Relaxed surfaces of Ba2NiWO6 (Fm-3m)

Miller indices refer to the conventional cell with roughly a = 8.1 Å. A slab's termination, or an adsorbate's site, needn't be the most stable one. Unless it was free, the lattice is the bulk crystal's, which may come from another functional.

A (100) slab with H added as an adsorbate (8 Ba, 1 H, 4 Ni, 24 O and 4 W atoms, net moment 1 μB), relaxed in r2SCAN+U with the first 16 atoms held:
41
Lattice="5.7184 0 0 0 11.4368 0 0 0 23.887" pbc="T T F"
O 2.858 2.862 6.723
O 2.854 8.58 6.722
Ba 5.712 2.863 6.888
Ba 5.712 8.577 6.887
W 2.854 2.861 8.546
W 2.853 8.579 8.545
O 1.434 1.515 8.628
O 4.28 1.517 8.629
O 1.432 4.206 8.63
O 4.278 4.207 8.63
O 1.431 7.233 8.628
O 4.278 7.235 8.629
O 1.43 9.924 8.627
O 4.275 9.924 8.629
Ni 5.714 0.002 8.885
Ni 5.713 5.72 8.887
O 2.844 2.866 10.534
O 2.853 8.557 10.525
Ba 2.86 5.723 10.582
Ba 2.845 11.422 10.597
Ba 5.702 2.868 10.748
O 0.021 5.707 10.849
Ba 5.712 8.568 10.808
O 0.025 0.079 10.879
Ni 2.94 2.905 12.504
Ni 2.812 8.561 12.492
O 4.286 7.015 12.747
O 4.244 9.973 12.747
O 1.51 10.127 12.708
O 4.113 1.293 12.768
O 4.363 4.332 12.772
O 1.467 4.398 12.785
W 0.015 5.724 12.85
O 1.409 7.078 12.763
W 5.607 11.34 12.851
O 1.332 1.638 12.954
H 0.786 2.275 13.438
Ba 2.878 5.728 14.512
Ba 2.805 11.354 14.508
O 0.008 5.723 14.676
O 0.033 11.43 14.662

A (100) slab with H added as an adsorbate (8 Ba, 1 H, 4 Ni, 24 O and 4 W atoms, net moment 1 μB), relaxed in r2SCAN+U with the first 16 atoms held:
41
Lattice="5.7184 0 0 0 11.4368 0 0 0 23.887" pbc="T T F"
O 2.858 2.862 6.723
O 2.854 8.58 6.722
Ba 5.712 2.863 6.888
Ba 5.712 8.577 6.887
W 2.854 2.861 8.546
W 2.853 8.579 8.545
O 1.434 1.515 8.628
O 4.28 1.517 8.629
O 1.432 4.206 8.63
O 4.278 4.207 8.63
O 1.431 7.233 8.628
O 4.278 7.235 8.629
O 1.43 9.924 8.627
O 4.275 9.924 8.629
Ni 5.714 0.002 8.885
Ni 5.713 5.72 8.887
O 2.856 2.884 10.513
Ba 2.854 5.688 10.533
Ba 2.855 0.037 10.628
O 2.852 8.544 10.557
Ba 5.713 2.777 10.812
O 5.715 5.792 10.837
Ba 5.714 8.676 10.797
O 5.714 11.411 10.84
Ni 2.856 8.632 12.543
O 1.387 1.328 12.75
O 4.318 1.327 12.748
Ni 2.855 2.87 12.684
O 1.37 4.419 12.75
W 5.714 5.742 12.697
O 4.343 4.417 12.753
O 1.425 10.087 12.775
O 4.284 10.085 12.773
W 5.713 0.002 12.88
O 1.377 7.068 12.86
O 4.33 7.066 12.858
Ba 2.853 5.658 14.52
Ba 2.854 0.14 14.551
O 5.711 11.434 14.696
O 5.715 5.553 14.832
H 5.711 4.594 14.95

A (100) slab with H added as an adsorbate (8 Ba, 1 H, 4 Ni, 24 O and 4 W atoms, net moment 1 μB), relaxed in r2SCAN+U with the first 16 atoms held:
41
Lattice="5.7184 0 0 0 11.4368 0 0 0 23.887" pbc="T T F"
O 2.858 2.862 6.723
O 2.854 8.58 6.722
Ba 5.712 2.863 6.888
Ba 5.712 8.577 6.887
W 2.854 2.861 8.546
W 2.853 8.579 8.545
O 1.434 1.515 8.628
O 4.28 1.517 8.629
O 1.432 4.206 8.63
O 4.278 4.207 8.63
O 1.431 7.233 8.628
O 4.278 7.235 8.629
O 1.43 9.924 8.627
O 4.275 9.924 8.629
Ni 5.714 0.002 8.885
Ni 5.713 5.72 8.887
O 2.871 2.864 10.542
O 2.833 8.568 10.545
Ba 2.859 0.003 10.594
Ba 2.854 5.714 10.587
O 0.004 0.008 10.845
Ba 0.015 2.848 10.812
O 5.701 5.736 10.826
Ba 5.703 8.592 10.814
Ni 2.866 2.868 12.52
Ni 2.876 8.566 12.519
O 4.303 10.101 12.742
W 0.007 0.001 12.846
O 1.43 1.338 12.757
O 4.304 1.35 12.768
O 1.501 4.358 12.798
O 4.349 4.355 12.816
W 5.713 5.719 12.773
O 4.198 7.084 12.842
O 1.422 10.092 12.761
O 1.329 7.069 12.891
Ba 2.87 5.741 14.517
Ba 2.867 11.418 14.495
O 0.001 0.002 14.67
O 5.717 5.527 14.914
H 0.09 4.569 15.005

A (100) slab with H added as an adsorbate (8 Ba, 1 H, 4 Ni, 24 O and 4 W atoms, net moment 1 μB), relaxed in r2SCAN+U with the first 16 atoms held:
41
Lattice="5.7184 0 0 0 11.4368 0 0 0 23.887" pbc="T T F"
O 2.858 2.862 6.723
O 2.854 8.58 6.722
Ba 5.712 2.863 6.888
Ba 5.712 8.577 6.887
W 2.854 2.861 8.546
W 2.853 8.579 8.545
O 1.434 1.515 8.628
O 4.28 1.517 8.629
O 1.432 4.206 8.63
O 4.278 4.207 8.63
O 1.431 7.233 8.628
O 4.278 7.235 8.629
O 1.43 9.924 8.627
O 4.275 9.924 8.629
Ni 5.714 0.002 8.885
Ni 5.713 5.72 8.887
O 2.852 2.841 10.544
O 2.851 8.592 10.505
Ba 2.822 11.412 10.535
Ba 2.864 5.747 10.61
Ba 5.718 2.899 10.743
O 0.028 5.681 10.84
Ba 0.005 8.509 10.77
O 5.7 0.081 10.882
Ni 2.948 2.937 12.518
O 4.319 7.011 12.725
O 1.389 7.071 12.742
Ni 2.836 8.527 12.669
O 1.407 10.273 12.705
O 4.235 1.3 12.789
O 4.367 4.327 12.781
O 1.486 4.389 12.798
O 4.275 10.013 12.765
W 5.536 11.316 12.844
W 0.023 5.72 12.866
O 1.364 1.604 12.983
H 0.834 2.271 13.444
Ba 2.882 5.865 14.55
Ba 2.705 11.273 14.617
O 0.013 5.723 14.687
O 5.683 11.424 14.666

A (100) slab with H added as an adsorbate (8 Ba, 1 H, 4 Ni, 24 O and 4 W atoms, net moment 1 μB), relaxed in r2SCAN+U with the first 16 atoms held:
41
Lattice="5.7184 0 0 0 11.4368 0 0 0 23.887" pbc="T T F"
O 2.858 2.862 6.723
O 2.854 8.58 6.722
Ba 5.712 2.863 6.888
Ba 5.712 8.577 6.887
W 2.854 2.861 8.546
W 2.853 8.579 8.545
O 1.434 1.515 8.628
O 4.28 1.517 8.629
O 1.432 4.206 8.63
O 4.278 4.207 8.63
O 1.431 7.233 8.628
O 4.278 7.235 8.629
O 1.43 9.924 8.627
O 4.275 9.924 8.629
Ni 5.714 0.002 8.885
Ni 5.713 5.72 8.887
Ba 2.827 0.032 10.547
O 2.857 2.842 10.51
O 2.853 8.598 10.543
Ba 2.861 5.68 10.612
Ba 0.001 8.507 10.747
Ba 5.705 2.89 10.76
O 0.017 5.757 10.837
O 0.007 11.429 10.888
Ni 2.838 8.502 12.51
O 4.251 1.232 12.748
Ni 2.953 2.917 12.683
O 1.437 4.428 12.749
O 4.383 4.373 12.747
O 4.266 7.046 12.756
O 1.405 7.12 12.77
O 4.288 9.959 12.811
O 1.461 10.236 12.764
O 1.298 1.565 12.91
W 0.013 5.732 12.862
W 5.561 11.269 12.854
H 0.808 2.212 13.437
Ba 2.753 0.145 14.617
Ba 2.879 5.612 14.553
O 5.688 0.003 14.67
O 0.013 5.747 14.682

A (100) slab (8 Ba, 4 Ni, 24 O and 4 W atoms), relaxed in r2SCAN+U with the first 16 atoms held:
40
Lattice="5.7184 0 0 0 11.4368 0 0 0 23.887" pbc="T T F"
O 2.858 2.862 6.723
O 2.854 8.58 6.722
Ba 5.712 2.863 6.888
Ba 5.712 8.577 6.887
W 2.854 2.861 8.546
W 2.853 8.579 8.545
O 1.434 1.515 8.628
O 4.28 1.517 8.629
O 1.432 4.206 8.63
O 4.278 4.207 8.63
O 1.431 7.233 8.628
O 4.278 7.235 8.629
O 1.43 9.924 8.627
O 4.275 9.924 8.629
Ni 5.714 0.002 8.885
Ni 5.713 5.72 8.887
O 2.856 2.861 10.54
O 2.853 8.58 10.539
Ba 2.855 0.001 10.586
Ba 2.854 5.72 10.585
O 5.715 0.001 10.846
Ba 5.712 2.859 10.803
O 5.716 5.722 10.848
Ba 5.711 8.578 10.801
Ni 2.853 2.86 12.5
Ni 2.853 8.578 12.5
W 5.714 0 12.841
O 1.417 1.348 12.759
O 4.289 1.346 12.757
O 1.42 4.376 12.76
O 4.293 4.375 12.758
W 5.714 5.72 12.842
O 1.419 7.067 12.76
O 4.29 7.065 12.758
O 1.419 10.094 12.759
O 4.292 10.093 12.756
Ba 2.855 0.002 14.498
Ba 2.855 5.721 14.499
O 5.712 0.002 14.663
O 5.714 5.721 14.664
